Relaxed structures from a DFT study of Ti at the (11-22)[1-100] symmetric tilt grain boundary in hcp Ru

They can include metastable forms and reference structures, such as a clean host or a free molecule. Learned potentials proposed many of the starting structures, and made any amorphous part.

A periodic cell (Ru175Ti), relaxed in r2SCAN with the first 24 atoms held:
176
Lattice="9.3673 5.0477 0 0 10.0955 0 0 0 25.3809" pbc="T T T"
Ru 0.763 2.331 0
Ru 1.579 4.855 0
Ru 6.263 4.855 0
Ru 0.763 7.378 0
Ru 5.446 7.378 0
Ru 1.579 9.902 0
Ru 6.263 9.902 0
Ru 5.446 12.426 0
Ru 3.11 3.063 1.249
Ru 3.916 5.587 1.249
Ru 8.599 5.587 1.249
Ru 3.11 8.111 1.249
Ru 7.793 8.111 1.249
Ru 3.916 10.635 1.249
Ru 8.599 10.635 1.249
Ru 7.793 13.159 1.249
Ru 3.11 3.063 24.132
Ru 3.916 5.587 24.132
Ru 8.599 5.587 24.132
Ru 3.11 8.111 24.132
Ru 7.793 8.111 24.132
Ru 3.916 10.635 24.132
Ru 8.599 10.635 24.132
Ru 7.793 13.159 24.132
Ru 1.579 1.25 2.323
Ru 0.761 3.772 2.325
Ru 5.446 3.772 2.324
Ru 1.579 6.295 2.319
Ru 6.263 6.297 2.322
Ru 0.762 8.82 2.325
Ru 5.445 8.819 2.324
Ru 6.263 11.344 2.322
Ru 3.117 4.496 3.506
Ru 7.8 4.496 3.505
Ru 3.904 7.02 3.505
Ru 8.589 7.019 3.503
Ru 3.118 9.544 3.507
Ru 7.801 9.544 3.506
Ru 3.906 12.067 3.504
Ru 8.589 12.068 3.505
Ru 1.56 2.689 4.622
Ru 0.781 5.218 4.62
Ru 5.463 5.216 4.622
Ru 1.561 7.742 4.623
Ru 6.243 7.739 4.623
Ru 0.781 10.264 4.622
Ru 5.464 10.265 4.623
Ru 6.243 12.787 4.623
Ru 3.902 3.429 5.786
Ru 3.12 5.951 5.79
Ru 7.805 5.954 5.785
Ru 3.904 8.475 5.779
Ru 8.588 8.48 5.783
Ru 3.119 11.003 5.783
Ru 7.801 11.004 5.782
Ru 8.587 13.525 5.778
Ru 0.777 1.621 6.902
Ru 1.562 4.143 6.9
Ru 6.243 4.137 6.903
Ru 0.777 6.662 6.907
Ru 5.464 6.666 6.904
Ru 1.557 9.182 6.909
Ru 6.244 9.187 6.903
Ru 5.461 11.711 6.907
Ru 3.117 2.352 8.079
Ru 3.903 4.88 8.059
Ru 8.585 4.878 8.066
Ru 3.124 7.404 8.067
Ru 7.802 7.403 8.06
Ru 3.901 9.928 8.071
Ru 8.578 9.929 8.065
Ru 7.806 12.445 8.068
Ru 0.776 3.075 9.19
Ru 5.454 3.074 9.187
Ru 1.568 5.583 9.19
Ru 6.249 5.597 9.182
Ru 0.777 8.116 9.179
Ru 5.462 8.124 9.184
Ru 1.575 10.635 9.162
Ru 6.247 10.644 9.192
Ru 8.564 6.31 10.349
Ru 3.113 3.815 10.363
Ru 3.921 6.33 10.368
Ru 3.101 8.848 10.375
Ru 7.798 8.839 10.374
Ru 3.918 11.365 10.357
Ru 8.603 11.373 10.357
Ru 7.783 13.887 10.364
Ru 0.745 4.54 11.425
Ru 5.457 4.51 11.448
Ru 1.585 7.035 11.44
Ru 6.258 7.034 11.447
Ru 0.768 9.535 11.43
Ru 5.448 9.552 11.446
Ru 6.253 12.077 11.444
Ti 1.541 1.969 11.488
Ru 3.946 2.718 12.714
Ru 3.1 5.231 12.684
Ru 7.798 5.241 12.684
Ru 3.925 7.747 12.7
Ru 8.608 7.761 12.697
Ru 3.127 10.272 12.704
Ru 7.789 10.287 12.689
Ru 8.598 12.805 12.702
Ru 0.776 4.5 13.929
Ru 5.469 4.51 13.941
Ru 1.579 7.031 13.943
Ru 6.264 7.03 13.944
Ru 0.786 9.559 13.918
Ru 5.459 9.55 13.942
Ru 6.276 12.08 13.946
Ru 1.594 1.995 13.966
Ru 3.122 3.804 15.02
Ru 3.93 6.323 15.018
Ru 8.614 6.318 15.01
Ru 3.113 8.842 15.024
Ru 7.794 8.85 15.026
Ru 3.929 11.37 15.013
Ru 8.615 11.367 15.014
Ru 7.8 13.893 15.022
Ru 0.776 3.081 16.207
Ru 5.468 3.075 16.198
Ru 1.572 5.598 16.198
Ru 6.255 5.598 16.201
Ru 0.781 8.122 16.192
Ru 5.466 8.12 16.198
Ru 1.571 10.643 16.203
Ru 6.254 10.643 16.202
Ru 3.127 2.355 17.314
Ru 3.91 4.876 17.317
Ru 8.595 4.879 17.317
Ru 3.128 7.401 17.314
Ru 7.811 7.402 17.315
Ru 3.912 9.926 17.32
Ru 8.595 9.921 17.314
Ru 7.812 12.45 17.314
Ru 0.784 1.618 18.477
Ru 1.568 4.142 18.481
Ru 6.25 4.14 18.478
Ru 0.785 6.665 18.475
Ru 5.467 6.664 18.477
Ru 1.565 9.191 18.474
Ru 6.25 9.189 18.478
Ru 5.468 11.712 18.476
Ru 3.91 3.429 19.598
Ru 3.126 5.955 19.599
Ru 7.809 5.953 19.599
Ru 3.909 8.477 19.598
Ru 8.592 8.477 19.599
Ru 3.125 11.002 19.598
Ru 7.81 11.001 19.597
Ru 8.593 13.524 19.598
Ru 1.565 2.691 20.761
Ru 0.783 5.216 20.759
Ru 5.467 5.216 20.759
Ru 1.565 7.739 20.762
Ru 6.248 7.739 20.761
Ru 0.784 10.263 20.758
Ru 5.467 10.264 20.759
Ru 6.249 12.787 20.761
Ru 3.121 4.496 21.876
Ru 7.805 4.497 21.875
Ru 3.91 7.02 21.878
Ru 8.594 7.019 21.877
Ru 3.121 9.544 21.876
Ru 7.804 9.545 21.877
Ru 3.909 12.067 21.877
Ru 8.593 12.068 21.876
Ru 1.581 1.25 23.058
Ru 0.763 3.772 23.057
Ru 5.447 3.773 23.057
Ru 1.581 6.298 23.058
Ru 6.265 6.298 23.057
Ru 0.763 8.82 23.057
Ru 5.447 8.82 23.057
Ru 6.264 11.346 23.058

A periodic cell (Ru175Ti), relaxed in r2SCAN with the first 24 atoms held:
176
Lattice="9.3673 5.0477 0 0 10.0955 0 0 0 25.3809" pbc="T T T"
Ru 0.763 2.331 0
Ru 1.579 4.855 0
Ru 6.263 4.855 0
Ru 0.763 7.378 0
Ru 5.446 7.378 0
Ru 1.579 9.902 0
Ru 6.263 9.902 0
Ru 5.446 12.426 0
Ru 3.11 3.063 1.249
Ru 3.916 5.587 1.249
Ru 8.599 5.587 1.249
Ru 3.11 8.111 1.249
Ru 7.793 8.111 1.249
Ru 3.916 10.635 1.249
Ru 8.599 10.635 1.249
Ru 7.793 13.159 1.249
Ru 3.11 3.063 24.132
Ru 3.916 5.587 24.132
Ru 8.599 5.587 24.132
Ru 3.11 8.111 24.132
Ru 7.793 8.111 24.132
Ru 3.916 10.635 24.132
Ru 8.599 10.635 24.132
Ru 7.793 13.159 24.132
Ru 1.579 1.249 2.323
Ru 0.762 3.771 2.324
Ru 5.446 3.771 2.326
Ru 1.579 6.297 2.321
Ru 6.263 6.296 2.322
Ru 0.762 8.819 2.325
Ru 5.446 8.82 2.325
Ru 6.263 11.345 2.322
Ru 3.118 4.496 3.506
Ru 7.803 4.496 3.505
Ru 3.907 7.017 3.503
Ru 8.59 7.019 3.504
Ru 3.119 9.544 3.506
Ru 7.802 9.544 3.506
Ru 3.907 12.067 3.504
Ru 8.591 12.066 3.504
Ru 1.562 2.692 4.622
Ru 0.783 5.217 4.624
Ru 5.465 5.217 4.624
Ru 1.562 7.741 4.624
Ru 6.244 7.74 4.623
Ru 0.781 10.265 4.623
Ru 5.466 10.264 4.625
Ru 6.246 12.787 4.622
Ru 3.905 3.428 5.782
Ru 3.123 5.955 5.782
Ru 7.806 5.954 5.783
Ru 3.908 8.479 5.783
Ru 8.59 8.477 5.782
Ru 3.123 11.001 5.782
Ru 7.806 11.001 5.783
Ru 8.589 13.524 5.782
Ru 0.781 1.617 6.908
Ru 1.565 4.143 6.907
Ru 6.245 4.139 6.909
Ru 0.779 6.667 6.905
Ru 5.465 6.662 6.911
Ru 1.562 9.188 6.902
Ru 6.247 9.185 6.904
Ru 5.464 11.714 6.906
Ru 3.124 2.355 8.062
Ru 3.908 4.877 8.062
Ru 8.586 4.876 8.062
Ru 3.123 7.397 8.067
Ru 7.81 7.404 8.063
Ru 3.903 9.919 8.067
Ru 8.591 9.922 8.063
Ru 7.809 12.449 8.065
Ru 0.781 3.076 9.189
Ru 5.463 3.073 9.199
Ru 1.563 5.602 9.187
Ru 6.252 5.602 9.181
Ru 0.784 8.12 9.182
Ru 5.46 8.123 9.187
Ru 1.568 10.645 9.184
Ru 6.249 10.647 9.181
Ru 3.925 11.355 10.344
Ru 3.108 3.793 10.378
Ru 3.924 6.303 10.375
Ru 8.606 6.325 10.361
Ru 3.11 8.837 10.366
Ru 7.794 8.85 10.364
Ru 8.616 11.368 10.364
Ru 7.792 13.895 10.363
Ru 1.544 1.974 11.447
Ru 0.784 4.506 11.446
Ru 5.473 4.518 11.434
Ru 1.573 7.037 11.438
Ru 6.264 7.045 11.44
Ru 0.763 9.553 11.439
Ru 5.453 9.559 11.444
Ru 6.275 12.075 11.435
Ti 3.949 2.654 12.691
Ru 7.798 5.242 12.691
Ru 3.113 5.277 12.691
Ru 3.929 7.767 12.693
Ru 8.604 7.769 12.693
Ru 3.09 10.257 12.692
Ru 7.797 10.288 12.692
Ru 8.61 12.808 12.692
Ru 1.547 1.976 13.935
Ru 0.783 4.507 13.936
Ru 5.473 4.518 13.947
Ru 1.575 7.039 13.943
Ru 6.266 7.048 13.942
Ru 0.762 9.553 13.942
Ru 5.453 9.559 13.938
Ru 6.277 12.077 13.948
Ru 3.108 3.793 15.005
Ru 3.924 6.302 15.007
Ru 8.607 6.324 15.021
Ru 3.11 8.837 15.018
Ru 7.794 8.849 15.02
Ru 3.926 11.353 15.038
Ru 8.616 11.367 15.018
Ru 7.792 13.894 15.021
Ru 0.78 3.077 16.194
Ru 5.461 3.073 16.183
Ru 1.564 5.603 16.194
Ru 6.251 5.602 16.199
Ru 0.783 8.12 16.2
Ru 5.46 8.123 16.196
Ru 1.569 10.646 16.198
Ru 6.249 10.647 16.201
Ru 3.124 2.356 17.319
Ru 3.909 4.878 17.32
Ru 8.588 4.877 17.319
Ru 3.123 7.397 17.315
Ru 7.809 7.404 17.318
Ru 3.903 9.92 17.314
Ru 8.592 9.924 17.318
Ru 7.808 12.45 17.316
Ru 0.781 1.619 18.474
Ru 1.566 4.144 18.475
Ru 6.245 4.141 18.473
Ru 0.78 6.668 18.477
Ru 5.465 6.662 18.471
Ru 1.562 9.19 18.48
Ru 6.248 9.187 18.478
Ru 5.464 11.715 18.477
Ru 3.906 3.428 19.598
Ru 3.124 5.955 19.6
Ru 7.806 5.953 19.599
Ru 3.908 8.479 19.598
Ru 8.59 8.477 19.599
Ru 3.123 11.001 19.599
Ru 7.806 11 19.599
Ru 8.59 13.524 19.599
Ru 1.562 2.692 20.761
Ru 0.783 5.216 20.758
Ru 5.465 5.216 20.758
Ru 1.563 7.741 20.759
Ru 6.246 7.74 20.759
Ru 0.781 10.264 20.759
Ru 5.466 10.264 20.757
Ru 6.247 12.787 20.76
Ru 3.119 4.496 21.876
Ru 7.803 4.497 21.876
Ru 3.909 7.018 21.878
Ru 8.592 7.02 21.877
Ru 3.12 9.544 21.875
Ru 7.803 9.545 21.876
Ru 3.908 12.068 21.877
Ru 8.592 12.067 21.877
Ru 1.58 1.25 23.058
Ru 0.762 3.772 23.057
Ru 5.446 3.772 23.056
Ru 1.581 6.298 23.059
Ru 6.263 6.298 23.058
Ru 0.763 8.82 23.056
Ru 5.446 8.82 23.056
Ru 6.263 11.347 23.058

A periodic cell (Ru175Ti), relaxed in r2SCAN with the first 24 atoms held:
176
Lattice="9.3673 5.0477 0 0 10.0955 0 0 0 25.3809" pbc="T T T"
Ru 0.763 2.331 0
Ru 1.579 4.855 0
Ru 6.263 4.855 0
Ru 0.763 7.378 0
Ru 5.446 7.378 0
Ru 1.579 9.902 0
Ru 6.263 9.902 0
Ru 5.446 12.426 0
Ru 3.11 3.063 1.249
Ru 3.916 5.587 1.249
Ru 8.599 5.587 1.249
Ru 3.11 8.111 1.249
Ru 7.793 8.111 1.249
Ru 3.916 10.635 1.249
Ru 8.599 10.635 1.249
Ru 7.793 13.159 1.249
Ru 3.11 3.063 24.132
Ru 3.916 5.587 24.132
Ru 8.599 5.587 24.132
Ru 3.11 8.111 24.132
Ru 7.793 8.111 24.132
Ru 3.916 10.635 24.132
Ru 8.599 10.635 24.132
Ru 7.793 13.159 24.132
Ru 1.579 1.25 2.322
Ru 0.762 3.772 2.325
Ru 5.446 3.772 2.324
Ru 1.58 6.299 2.322
Ru 6.263 6.298 2.324
Ru 0.761 8.821 2.324
Ru 5.445 8.82 2.326
Ru 6.264 11.344 2.322
Ru 3.119 4.498 3.503
Ru 7.803 4.495 3.505
Ru 3.907 7.021 3.506
Ru 8.591 7.019 3.504
Ru 3.118 9.543 3.503
Ru 7.802 9.543 3.505
Ru 3.907 12.064 3.503
Ru 8.591 12.065 3.504
Ru 1.563 2.694 4.623
Ru 0.78 5.219 4.62
Ru 5.466 5.213 4.629
Ru 1.561 7.739 4.621
Ru 6.246 7.737 4.62
Ru 0.784 10.264 4.625
Ru 5.465 10.265 4.623
Ru 6.246 12.786 4.625
Ru 3.912 3.433 5.773
Ru 3.121 5.949 5.785
Ru 7.807 5.956 5.779
Ru 3.904 8.468 5.785
Ru 8.59 8.476 5.779
Ru 3.124 11.003 5.779
Ru 7.807 11.001 5.784
Ru 8.591 13.522 5.78
Ru 0.78 1.619 6.907
Ru 6.251 4.144 6.897
Ru 1.554 4.151 6.904
Ru 0.785 6.661 6.909
Ru 5.466 6.663 6.907
Ru 1.564 9.188 6.905
Ru 6.246 9.188 6.907
Ru 5.462 11.712 6.916
Ru 3.121 2.363 8.053
Ru 3.906 4.859 8.078
Ru 8.588 4.877 8.062
Ru 3.128 7.398 8.067
Ru 7.812 7.403 8.064
Ru 3.915 9.917 8.054
Ru 8.593 9.922 8.067
Ru 7.807 12.449 8.067
Ru 0.792 3.068 9.191
Ru 5.47 3.083 9.179
Ru 1.567 5.601 9.178
Ru 6.25 5.606 9.185
Ru 0.779 8.123 9.187
Ru 5.462 8.124 9.188
Ru 1.558 10.643 9.185
Ru 6.254 10.635 9.177
Ru 3.1 3.807 10.365
Ru 3.936 6.314 10.369
Ru 8.611 6.321 10.362
Ru 3.115 8.817 10.376
Ru 7.794 8.842 10.367
Ti 3.919 11.37 10.383
Ru 8.607 11.369 10.367
Ru 7.796 13.892 10.363
Ru 1.55 1.975 11.447
Ru 0.767 4.51 11.442
Ru 5.454 4.5 11.443
Ru 6.261 7.022 11.445
Ru 5.474 9.533 11.444
Ru 0.782 9.557 11.441
Ru 1.574 7.029 11.45
Ru 6.29 12.096 11.458
Ru 3.925 2.723 12.724
Ru 3.111 5.242 12.692
Ru 7.794 5.236 12.698
Ru 3.929 7.773 12.682
Ru 8.611 7.759 12.698
Ru 3.104 10.272 12.71
Ru 7.793 10.287 12.699
Ru 8.61 12.807 12.69
Ru 1.587 1.983 13.942
Ru 0.771 4.508 13.941
Ru 5.46 4.513 13.944
Ru 1.571 7.029 13.941
Ru 6.263 7.034 13.938
Ru 0.76 9.554 13.946
Ru 5.445 9.558 13.944
Ru 6.25 12.079 13.947
Ru 3.108 3.8 15.018
Ru 3.926 6.321 15.024
Ru 8.604 6.321 15.022
Ru 3.106 8.839 15.019
Ru 7.792 8.843 15.016
Ru 3.92 11.369 15.024
Ru 8.609 11.368 15.023
Ru 7.79 13.892 15.018
Ru 0.777 3.073 16.197
Ru 5.463 3.077 16.202
Ru 1.567 5.596 16.198
Ru 6.252 5.6 16.2
Ru 0.777 8.121 16.2
Ru 5.462 8.121 16.198
Ru 1.567 10.644 16.202
Ru 6.251 10.644 16.201
Ru 3.122 2.354 17.318
Ru 3.904 4.88 17.317
Ru 8.589 4.878 17.318
Ru 3.123 7.403 17.314
Ru 7.807 7.404 17.317
Ru 3.905 9.926 17.321
Ru 8.588 9.927 17.317
Ru 7.807 12.45 17.317
Ru 0.78 1.618 18.477
Ru 1.563 4.141 18.477
Ru 6.248 4.141 18.478
Ru 0.781 6.665 18.478
Ru 5.464 6.666 18.477
Ru 1.563 9.188 18.477
Ru 6.247 9.189 18.478
Ru 5.463 11.714 18.478
Ru 3.906 3.43 19.6
Ru 3.123 5.953 19.599
Ru 7.806 5.954 19.599
Ru 3.905 8.477 19.598
Ru 8.59 8.477 19.6
Ru 3.123 11.001 19.599
Ru 7.806 11.001 19.599
Ru 8.589 13.525 19.599
Ru 1.563 2.691 20.76
Ru 0.781 5.216 20.76
Ru 5.465 5.216 20.759
Ru 1.562 7.739 20.761
Ru 6.246 7.739 20.761
Ru 0.781 10.264 20.759
Ru 5.465 10.264 20.76
Ru 6.246 12.787 20.761
Ru 3.119 4.497 21.876
Ru 7.803 4.497 21.876
Ru 3.908 7.02 21.878
Ru 8.592 7.02 21.878
Ru 3.12 9.544 21.876
Ru 7.803 9.545 21.876
Ru 3.908 12.067 21.878
Ru 8.592 12.068 21.877
Ru 1.58 1.25 23.059
Ru 0.762 3.772 23.057
Ru 5.446 3.772 23.057
Ru 1.58 6.298 23.058
Ru 6.263 6.298 23.058
Ru 0.763 8.821 23.057
Ru 5.446 8.82 23.057
Ru 6.263 11.345 23.058

A periodic cell (Ru175Ti), relaxed in r2SCAN with the first 24 atoms held:
176
Lattice="9.3673 5.0477 0 0 10.0955 0 0 0 25.3809" pbc="T T T"
Ru 0.763 2.331 0
Ru 1.579 4.855 0
Ru 6.263 4.855 0
Ru 0.763 7.378 0
Ru 5.446 7.378 0
Ru 1.579 9.902 0
Ru 6.263 9.902 0
Ru 5.446 12.426 0
Ru 3.11 3.063 1.249
Ru 3.916 5.587 1.249
Ru 8.599 5.587 1.249
Ru 3.11 8.111 1.249
Ru 7.793 8.111 1.249
Ru 3.916 10.635 1.249
Ru 8.599 10.635 1.249
Ru 7.793 13.159 1.249
Ru 3.11 3.063 24.132
Ru 3.916 5.587 24.132
Ru 8.599 5.587 24.132
Ru 3.11 8.111 24.132
Ru 7.793 8.111 24.132
Ru 3.916 10.635 24.132
Ru 8.599 10.635 24.132
Ru 7.793 13.159 24.132
Ru 1.579 1.249 2.319
Ru 0.761 3.769 2.323
Ru 5.446 3.771 2.325
Ru 1.579 6.297 2.318
Ru 6.262 6.296 2.32
Ru 0.761 8.822 2.327
Ru 5.445 8.818 2.324
Ru 6.263 11.344 2.321
Ru 3.118 4.499 3.506
Ru 7.801 4.495 3.503
Ru 3.909 7.021 3.502
Ru 8.591 7.019 3.504
Ru 3.119 9.543 3.504
Ru 7.803 9.544 3.508
Ru 3.905 12.067 3.506
Ru 8.588 12.064 3.51
Ru 1.559 2.695 4.618
Ru 0.776 5.221 4.612
Ru 5.465 5.216 4.62
Ru 1.563 7.735 4.623
Ru 6.246 7.738 4.622
Ru 0.784 10.256 4.626
Ru 5.466 10.263 4.62
Ru 6.244 12.79 4.619
Ru 3.906 3.431 5.781
Ru 3.133 5.964 5.785
Ru 7.807 5.956 5.786
Ru 3.902 8.475 5.785
Ru 8.591 8.477 5.794
Ru 3.121 11.004 5.785
Ru 7.801 11.006 5.778
Ru 8.588 13.524 5.782
Ru 0.774 1.608 6.896
Ru 6.244 4.142 6.905
Ru 1.567 4.154 6.891
Ru 0.781 6.649 6.918
Ru 5.462 6.663 6.91
Ru 1.561 9.185 6.906
Ru 6.246 9.189 6.903
Ru 5.464 11.712 6.905
Ru 3.147 2.351 8.067
Ru 3.894 4.87 8.072
Ru 8.591 4.881 8.072
Ru 3.127 7.408 8.061
Ru 7.794 7.393 8.056
Ru 3.909 9.922 8.069
Ru 8.581 9.935 8.06
Ru 7.807 12.463 8.068
Ti 0.768 3.065 9.178
Ru 5.46 3.074 9.189
Ru 1.572 5.618 9.183
Ru 6.249 5.595 9.188
Ru 0.767 8.122 9.186
Ru 5.465 8.12 9.189
Ru 1.577 10.622 9.187
Ru 6.248 10.646 9.184
Ru 3.116 3.787 10.369
Ru 3.923 6.318 10.367
Ru 8.597 6.303 10.373
Ru 3.109 8.837 10.378
Ru 7.776 8.856 10.386
Ru 3.914 11.374 10.364
Ru 8.612 11.361 10.368
Ru 7.791 13.88 10.372
Ru 5.451 4.505 11.449
Ru 1.575 7.034 11.446
Ru 6.258 7.028 11.45
Ru 0.766 9.569 11.438
Ru 5.45 9.552 11.442
Ru 6.258 12.073 11.445
Ru 1.571 1.987 11.455
Ru 0.758 4.506 11.453
Ru 3.932 2.71 12.698
Ru 3.111 5.237 12.698
Ru 7.789 5.233 12.699
Ru 3.922 7.762 12.694
Ru 8.61 7.758 12.688
Ru 3.109 10.281 12.694
Ru 7.788 10.287 12.694
Ru 8.607 12.808 12.696
Ru 0.772 4.506 13.947
Ru 5.456 4.505 13.945
Ru 1.576 7.028 13.942
Ru 6.26 7.031 13.943
Ru 0.776 9.553 13.943
Ru 5.452 9.554 13.943
Ru 6.263 12.076 13.945
Ru 1.578 1.981 13.95
Ru 3.11 3.796 15.017
Ru 3.923 6.32 15.02
Ru 8.609 6.319 15.018
Ru 3.105 8.842 15.02
Ru 7.791 8.844 15.017
Ru 3.924 11.368 15.021
Ru 8.609 11.37 15.024
Ru 7.793 13.889 15.016
Ru 0.781 3.072 16.19
Ru 5.463 3.073 16.2
Ru 1.569 5.598 16.203
Ru 6.251 5.596 16.2
Ru 0.779 8.12 16.2
Ru 5.463 8.121 16.198
Ru 1.567 10.642 16.204
Ru 6.252 10.643 16.2
Ru 3.125 2.353 17.316
Ru 3.906 4.877 17.316
Ru 8.589 4.877 17.317
Ru 3.125 7.402 17.317
Ru 7.809 7.401 17.315
Ru 3.907 9.925 17.317
Ru 8.589 9.923 17.317
Ru 7.808 12.449 17.317
Ru 0.78 1.616 18.478
Ru 1.563 4.139 18.477
Ru 6.248 4.139 18.478
Ru 0.781 6.663 18.477
Ru 5.465 6.664 18.477
Ru 1.563 9.187 18.478
Ru 6.248 9.187 18.477
Ru 5.465 11.712 18.477
Ru 3.907 3.428 19.599
Ru 3.124 5.952 19.599
Ru 7.807 5.953 19.599
Ru 3.907 8.475 19.599
Ru 8.591 8.476 19.599
Ru 3.124 11 19.598
Ru 7.807 11 19.598
Ru 8.591 13.524 19.599
Ru 1.563 2.691 20.761
Ru 0.782 5.215 20.759
Ru 5.465 5.215 20.759
Ru 1.563 7.738 20.761
Ru 6.247 7.738 20.76
Ru 0.782 10.263 20.759
Ru 5.466 10.262 20.759
Ru 6.247 12.786 20.761
Ru 3.12 4.496 21.876
Ru 7.803 4.496 21.875
Ru 3.909 7.019 21.877
Ru 8.592 7.019 21.877
Ru 3.119 9.543 21.876
Ru 7.803 9.544 21.876
Ru 3.909 12.066 21.877
Ru 8.592 12.067 21.877
Ru 1.58 1.25 23.058
Ru 0.763 3.772 23.057
Ru 5.446 3.772 23.057
Ru 1.579 6.298 23.059
Ru 6.264 6.298 23.058
Ru 0.763 8.821 23.057
Ru 5.446 8.82 23.056
Ru 6.264 11.345 23.058

A slab (Ru175Ti), relaxed in r2SCAN with the first 24 atoms held:
176
Lattice="9.3673 5.0477 0 0 10.0955 0 0 0 36.82" pbc="T T F"
Ru 3.11 3.058 16.586
Ru 3.917 5.582 16.586
Ru 8.601 5.582 16.586
Ru 3.11 8.106 16.586
Ru 7.793 8.106 16.586
Ru 3.917 10.629 16.586
Ru 8.601 10.63 16.586
Ru 7.793 13.153 16.586
Ru 0.765 2.327 17.836
Ru 1.579 4.851 17.836
Ru 6.262 4.851 17.836
Ru 0.765 7.375 17.836
Ru 5.448 7.375 17.836
Ru 1.579 9.899 17.836
Ru 6.262 9.899 17.836
Ru 5.448 12.423 17.836
Ru 3.112 3.066 19.086
Ru 3.915 5.59 19.086
Ru 8.599 5.59 19.086
Ru 3.112 8.114 19.086
Ru 7.795 8.114 19.086
Ru 3.915 10.637 19.086
Ru 8.599 10.637 19.086
Ru 7.795 13.161 19.086
Ru 1.54 1.994 6.498
Ru 0.805 4.513 6.498
Ru 5.488 4.513 6.498
Ru 1.54 7.041 6.498
Ru 6.223 7.041 6.498
Ru 0.805 9.561 6.498
Ru 5.488 9.561 6.497
Ru 6.223 12.089 6.498
Ru 3.142 3.808 7.473
Ru 3.887 6.332 7.472
Ru 8.571 6.331 7.472
Ru 3.142 8.855 7.473
Ru 7.825 8.855 7.473
Ru 3.887 11.379 7.472
Ru 8.571 11.379 7.472
Ru 7.825 13.903 7.473
Ru 0.764 3.061 8.645
Ru 5.448 3.061 8.645
Ru 1.581 5.585 8.644
Ru 6.264 5.585 8.644
Ru 0.764 8.109 8.645
Ru 5.448 8.109 8.645
Ru 1.581 10.633 8.644
Ru 6.264 10.633 8.644
Ru 3.132 2.359 9.763
Ru 3.896 4.883 9.761
Ru 8.579 4.883 9.761
Ru 3.132 7.407 9.763
Ru 7.816 7.407 9.763
Ru 3.896 9.931 9.761
Ru 8.579 9.931 9.761
Ru 7.816 12.455 9.763
Ru 0.779 1.608 10.931
Ru 1.565 4.131 10.931
Ru 6.249 4.131 10.931
Ru 0.779 6.656 10.931
Ru 5.463 6.655 10.931
Ru 1.565 9.179 10.931
Ru 6.249 9.179 10.931
Ru 5.463 11.703 10.931
Ru 3.906 3.428 12.053
Ru 3.122 5.952 12.052
Ru 7.806 5.952 12.052
Ru 3.906 8.476 12.053
Ru 8.589 8.476 12.053
Ru 3.122 10.999 12.052
Ru 7.806 10.999 12.052
Ru 8.589 13.523 12.053
Ru 1.561 2.684 13.21
Ru 0.783 5.208 13.21
Ru 5.467 5.208 13.21
Ru 1.561 7.732 13.21
Ru 6.245 7.732 13.21
Ru 0.783 10.256 13.21
Ru 5.467 10.256 13.21
Ru 6.245 12.78 13.21
Ru 3.119 4.49 14.332
Ru 7.803 4.49 14.332
Ru 3.91 7.013 14.333
Ru 8.594 7.013 14.333
Ru 3.119 9.538 14.332
Ru 7.803 9.538 14.332
Ru 3.91 12.06 14.333
Ru 8.594 12.06 14.333
Ru 1.579 1.245 15.513
Ru 0.765 3.768 15.511
Ru 5.448 3.768 15.511
Ru 1.58 6.293 15.513
Ru 6.263 6.293 15.513
Ru 0.765 8.816 15.511
Ru 5.448 8.816 15.511
Ru 6.263 11.341 15.513
Ru 1.58 1.255 20.163
Ru 0.763 3.777 20.164
Ru 5.446 3.777 20.164
Ru 1.581 6.304 20.163
Ru 6.263 6.303 20.164
Ru 0.762 8.826 20.163
Ru 5.446 8.825 20.165
Ru 6.264 11.349 20.162
Ru 3.122 4.499 21.342
Ru 7.804 4.497 21.343
Ru 3.909 7.024 21.345
Ru 8.593 7.021 21.343
Ru 3.121 9.546 21.342
Ru 7.804 9.546 21.343
Ru 3.909 12.067 21.344
Ru 8.592 12.068 21.343
Ru 1.564 2.695 22.462
Ru 0.781 5.22 22.459
Ru 5.467 5.215 22.467
Ru 1.562 7.742 22.459
Ru 6.247 7.739 22.459
Ru 0.784 10.266 22.463
Ru 5.466 10.266 22.462
Ru 6.247 12.788 22.464
Ru 3.912 3.431 23.61
Ru 3.118 5.949 23.62
Ru 7.806 5.953 23.615
Ru 3.904 8.471 23.625
Ru 8.592 8.474 23.615
Ru 3.124 11.002 23.618
Ru 7.805 10.998 23.621
Ru 8.592 13.522 23.615
Ru 6.247 4.158 24.746
Ru 0.785 1.633 24.758
Ru 1.552 4.159 24.756
Ru 0.79 6.675 24.755
Ru 5.469 6.678 24.756
Ru 1.562 9.206 24.755
Ru 6.241 9.206 24.758
Ru 5.464 11.727 24.767
Ru 3.114 2.364 25.884
Ru 3.909 4.856 25.898
Ru 8.588 4.869 25.885
Ru 3.122 7.387 25.894
Ru 7.806 7.394 25.888
Ru 3.916 9.91 25.882
Ru 8.598 9.914 25.891
Ru 7.802 12.438 25.887
Ru 5.484 3.1 27.05
Ru 0.787 8.135 27.047
Ru 0.804 3.084 27.059
Ru 1.546 5.617 27.05
Ru 6.24 5.625 27.052
Ru 5.476 8.142 27.052
Ru 1.535 10.657 27.058
Ru 6.248 10.654 27.052
Ru 3.101 3.816 28.166
Ru 3.934 6.316 28.174
Ru 8.602 6.32 28.178
Ru 3.088 8.825 28.172
Ru 7.794 8.841 28.169
Ti 3.919 11.356 28.211
Ru 8.602 11.364 28.17
Ru 7.793 13.886 28.175
Ru 5.485 4.54 29.328
Ru 1.539 7.047 29.347
Ru 6.234 7.047 29.347
Ru 0.801 9.576 29.333
Ru 1.538 1.991 29.368
Ru 0.803 4.531 29.35
Ru 5.497 9.539 29.358
Ru 6.23 12.129 29.395
Ru 3.903 2.717 30.32
Ru 7.831 5.238 30.327
Ru 3.153 5.259 30.32
Ru 3.862 7.81 30.315
Ru 8.558 7.782 30.316
Ru 3.166 10.317 30.329
Ru 7.83 10.293 30.319
Ru 8.583 12.818 30.312
